Relaxed structures from a DFT study of the aqueous equilibrium [Sb(C6H4O2)(OH)(H2O)] ⇌ [Sb(C6H4O2)(OH)2]⁻ + H⁺; ligand, in any protonation state: catecholate

They can include metastable forms and fragments. Learned potentials proposed many of the starting structures.

A dissolved species (6 C, 7 H, 4 O and 1 Sb atoms, singlet), relaxed in B3LYP-D4 in a continuum of water:
18
pbc="F F F"
Sb -0.188 -0.631 2.405
O -0.268 -1.844 0.713
C 0.05 -1.179 -0.426
C -0.012 -1.761 -1.694
C 0.349 -1.009 -2.821
C 0.768 0.319 -2.681
C 0.829 0.91 -1.411
C 0.471 0.165 -0.286
O 0.511 0.675 0.975
H -0.338 -2.8 -1.789
H 0.302 -1.467 -3.812
H 1.049 0.903 -3.561
H 1.153 1.946 -1.284
O -2.127 -0.184 2.064
O -0.26 1.609 3.635
H -2.53 0.234 2.843
H -0.326 2.352 3.012
H 0.568 1.761 4.12

A dissolved species (6 C, 5 H, 3 O and 1 Sb atoms, singlet), relaxed in B3LYP-D4 in a continuum of water:
15
pbc="F F F"
Sb 2.617 -1.498 0.734
O 1.801 -0.525 -0.869
C 0.634 0.106 -0.553
C -0.156 0.753 -1.504
C -1.34 1.385 -1.098
C -1.727 1.369 0.246
C -0.935 0.721 1.205
C 0.244 0.091 0.806
O 1.07 -0.552 1.68
H 0.16 0.757 -2.549
H -1.961 1.891 -1.842
H -2.652 1.862 0.557
H -1.224 0.7 2.258
O 1.479 -3.122 0.406
H 1.99 -3.94 0.523

A dissolved species (6 C, 9 H, 5 O and 1 Sb atoms, singlet), relaxed in B3LYP-D4 in a continuum of water:
21
pbc="F F F"
Sb 0.92 1.726 0.041
O 1.068 -0.087 -0.964
C 0.376 -1.092 -0.373
C 0.29 -2.376 -0.916
C -0.439 -3.367 -0.243
C -1.081 -3.074 0.965
C -0.999 -1.786 1.515
C -0.273 -0.794 0.851
O -0.141 0.468 1.326
H 0.797 -2.59 -1.86
H -0.503 -4.372 -0.669
H -1.648 -3.848 1.488
H -1.494 -1.543 2.459
O -0.291 3.466 1.69
O 2.17 2.26 -2.285
O -0.751 2.124 -1.03
H 0.234 3.572 2.5
H -1.134 3.09 1.994
H 2.192 3.222 -2.422
H 1.635 1.922 -3.022
H -0.929 3.079 -1.046

A dissolved species (6 C, 7 H, 4 O and 1 Sb atoms, singlet), relaxed in B3LYP-D4 in a continuum of water:
18
pbc="F F F"
Sb 1.799 2.213 -0.854
O 1.586 0.518 0.302
C 0.554 -0.355 0.237
C 0.334 -1.27 1.276
C -0.735 -2.171 1.216
C -1.602 -2.165 0.119
C -1.392 -1.26 -0.928
C -0.321 -0.371 -0.868
O -0.028 0.532 -1.863
H 1.013 -1.259 2.132
H -0.89 -2.876 2.036
H -2.441 -2.863 0.071
H -2.052 -1.239 -1.799
O 0.153 3.09 -0.081
O 2.92 3.005 0.618
H -0.632 2.896 -0.62
H -0.765 0.646 -2.485
H 2.499 2.929 1.492

A dissolved species with 12 outer waters (6 C, 31 H, 16 O and 1 Sb atoms, singlet), relaxed in B3LYP-D4 in a continuum of water:
54
pbc="F F F"
Sb 1.957 -0.843 0.849
O 1.801 -2.109 -0.847
C 1.447 -1.433 -1.968
C 1.083 -2.056 -3.165
C 0.731 -1.273 -4.274
C 0.738 0.123 -4.187
C 1.1 0.755 -2.988
C 1.454 -0.022 -1.885
O 1.809 0.521 -0.687
H 1.082 -3.146 -3.223
H 0.449 -1.762 -5.209
H 0.461 0.73 -5.052
H 1.108 1.843 -2.901
O -0.045 -1.071 1.01
O 1.474 1.145 2.148
H -0.371 -0.826 1.912
H 0.985 1.867 1.676
H 2.312 1.545 2.517
O -1.432 0.965 -0.235
H -0.867 0.241 0.126
H -2.041 0.505 -0.862
O -0.003 3.04 0.818
H -0.567 3.603 1.37
H -0.613 2.43 0.342
O 2.391 3.207 -0.61
H 1.566 3.429 -0.132
H 2.312 2.228 -0.69
O -3.802 -3.2 1.162
H -2.976 -3.103 0.62
H -3.493 -3.358 2.066
O -4.773 -0.645 0.659
H -4.234 -0.031 1.202
H -4.48 -1.546 0.933
O 3.741 2.181 3.124
H 4.095 2.738 2.382
H 4.398 1.479 3.251
O -0.831 0.007 3.438
H -1.6 0.483 3.05
H -0.058 0.575 3.253
O 4.466 3.762 1.042
H 3.732 3.562 0.401
H 5.282 3.517 0.579
O -3.146 -0.687 -1.633
H -2.607 -1.474 -1.399
H -3.812 -0.647 -0.907
O -1.633 -2.732 -0.419
H -1.027 -3.476 -0.634
H -1.059 -2.12 0.107
O 0.488 -4.513 -0.792
H 1.053 -3.703 -0.756
H 0.659 -4.977 0.042
O -2.975 1.101 2.009
H -3.289 1.999 2.193
H -2.439 1.17 1.176

A dissolved species with 12 outer waters (6 C, 33 H, 17 O and 1 Sb atoms, singlet), relaxed in B3LYP-D4 in a continuum of water:
57
pbc="F F F"
Sb 0.62 -0.126 1.034
O 1.402 -1.958 0.369
C 0.824 -3.043 0.948
C 1.137 -4.355 0.586
C 0.5 -5.424 1.235
C -0.444 -5.181 2.238
C -0.762 -3.865 2.605
C -0.13 -2.798 1.964
O -0.385 -1.501 2.262
H 1.878 -4.532 -0.196
H 0.748 -6.45 0.951
H -0.938 -6.015 2.742
H -1.499 -3.657 3.385
O -1.218 1.391 2.206
O 2.108 0.886 -0.959
O -0.816 -0.298 -0.383
H -1.171 1.064 3.133
H -2.143 1.176 1.897
H 2.294 1.77 -0.538
H 1.564 1.093 -1.756
H -1.102 0.599 -0.692
O -0.246 3.517 0.845
H -0.597 2.837 1.473
H -0.605 4.366 1.141
O -4.054 2.224 -0.969
H -4.365 3.138 -0.883
H -3.097 2.297 -1.202
O -3.036 -1.68 0.308
H -3.515 -1.892 -0.507
H -2.197 -1.242 0.01
O 0.502 1.348 -3.173
H 0.852 1.619 -4.034
H 0.263 0.384 -3.249
O -0.939 -0.12 4.533
H -0.776 -0.788 3.824
H -1.78 -0.379 4.938
O 2.457 3.255 0.28
H 1.518 3.42 0.526
H 2.677 3.945 -0.386
O -1.355 2.237 -1.34
H -0.717 2.113 -2.076
H -0.911 2.79 -0.656
O 4.23 -0.38 -2.127
H 3.529 0.164 -1.689
H 4.444 0.095 -2.944
O -3.719 0.791 1.388
H -3.598 -0.122 1.036
H -3.899 1.337 0.586
O -0.138 -1.256 -2.882
H 0.738 -1.696 -2.757
H -0.409 -1.018 -1.963
O 2.294 -2.412 -2.2
H 2.027 -2.287 -1.26
H 3.023 -1.763 -2.318
O 3.15 5.116 -1.678
H 3.361 5.997 -1.33
H 2.419 5.27 -2.298

A dissolved species (6 C, 6 H, 4 O and 1 Sb atoms, charge -1, singlet), relaxed in B3LYP-D4 in a continuum of water:
17
pbc="F F F"
Sb -0.661 -0.084 -2.781
O -0.901 0.973 -1.002
C -0.089 0.634 0.03
C -0.218 1.214 1.293
C 0.639 0.826 2.337
C 1.62 -0.143 2.109
C 1.755 -0.729 0.841
C 0.912 -0.349 -0.214
O 0.991 -0.848 -1.451
H -0.994 1.968 1.454
H 0.532 1.285 3.323
H 2.29 -0.448 2.918
H 2.523 -1.486 0.654
O -1.644 -1.764 -2.157
O -2.565 0.684 -3.206
H -1.013 -2.336 -1.691
H -3.176 0.603 -2.456

A dissolved species (6 C, 8 H, 5 O and 1 Sb atoms, charge -1, singlet), relaxed in B3LYP-D4 in a continuum of water:
20
pbc="F F F"
Sb 0.727 1.281 2.027
O 1.219 -1.591 -0.44
C -0.012 -1.163 -0.851
C -0.883 -2.088 -1.435
C -2.147 -1.694 -1.894
C -2.544 -0.36 -1.76
C -1.674 0.571 -1.18
C -0.39 0.205 -0.731
O 0.461 1.104 -0.221
H -0.556 -3.127 -1.523
H -2.815 -2.431 -2.347
H -3.53 -0.039 -2.106
H -1.969 1.62 -1.08
O 2.189 -0.089 1.542
O 1.724 1.59 3.856
O 1.774 2.9 1.387
H 2.538 -0.526 2.336
H 2.66 1.82 3.736
H 1.605 -0.986 0.253
H 1.622 3.002 0.433

A dissolved species (6 C, 6 H, 4 O and 1 Sb atoms, charge -1, singlet), relaxed in B3LYP-D4 in a continuum of water:
17
pbc="F F F"
Sb -1.536 1.984 1.046
O -1.519 0.107 0.162
C -0.318 -0.514 0.07
C -0.162 -1.734 -0.591
C 1.105 -2.335 -0.667
C 2.21 -1.711 -0.081
C 2.06 -0.485 0.585
C 0.801 0.126 0.675
O 0.574 1.282 1.308
H -1.037 -2.206 -1.045
H 1.22 -3.29 -1.187
H 3.198 -2.176 -0.139
H 2.919 0.008 1.048
O -3.385 2.043 0.006
O -0.716 2.946 -0.559
H -3.978 2.651 0.476
H -1.436 3.303 -1.106

A dissolved species with 12 outer waters (6 C, 30 H, 16 O and 1 Sb atoms, charge -1, singlet), relaxed in B3LYP-D4 in a continuum of water:
53
pbc="F F F"
Sb -0.706 0.953 0.999
O 0.346 1.318 -0.761
C -0.356 1.681 -1.865
C 0.238 1.768 -3.127
C -0.534 2.141 -4.238
C -1.895 2.419 -4.086
C -2.498 2.326 -2.823
C -1.737 1.962 -1.705
O -2.239 1.843 -0.466
H 1.302 1.546 -3.233
H -0.064 2.21 -5.222
H -2.497 2.709 -4.951
H -3.562 2.537 -2.69
O 1 -0.124 1.511
O -1.49 -0.845 0.396
H 1.34 -0.712 0.798
H -2.449 -0.747 0.191
O 3.034 0.762 -1.25
H 3.621 0.984 -0.488
H 2.135 1.077 -1.007
O 3.297 0.216 2.896
H 2.427 0.195 2.418
H 3.457 -0.736 3.093
O -4.16 3.301 0.699
H -3.727 3.911 1.314
H -3.418 2.831 0.231
O -0.332 -1.776 -1.883
H -0.79 -1.404 -1.086
H -0.307 -1.041 -2.515
O -4.114 -0.143 -0.343
H -4.665 0.133 0.422
H -3.549 0.651 -0.499
O 4.76 1.255 0.87
H 4.295 0.835 1.643
H 5.558 0.72 0.736
O 3.322 -2.57 3.329
H 3.5 -2.921 2.425
H 2.338 -2.519 3.378
O 0.578 -2.095 3.351
H 0.027 -2.689 2.796
H 0.705 -1.315 2.752
O 3.76 -3.441 0.719
H 3.132 -2.884 0.195
H 3.484 -4.355 0.558
O -1.064 -3.323 1.433
H -1.214 -2.426 1.039
H -0.55 -3.804 0.768
O 2.101 -1.722 -0.57
H 1.282 -1.824 -1.111
H 2.535 -0.901 -0.908
O -5.495 1.138 1.757
H -5.138 0.931 2.634
H -5.026 1.964 1.478
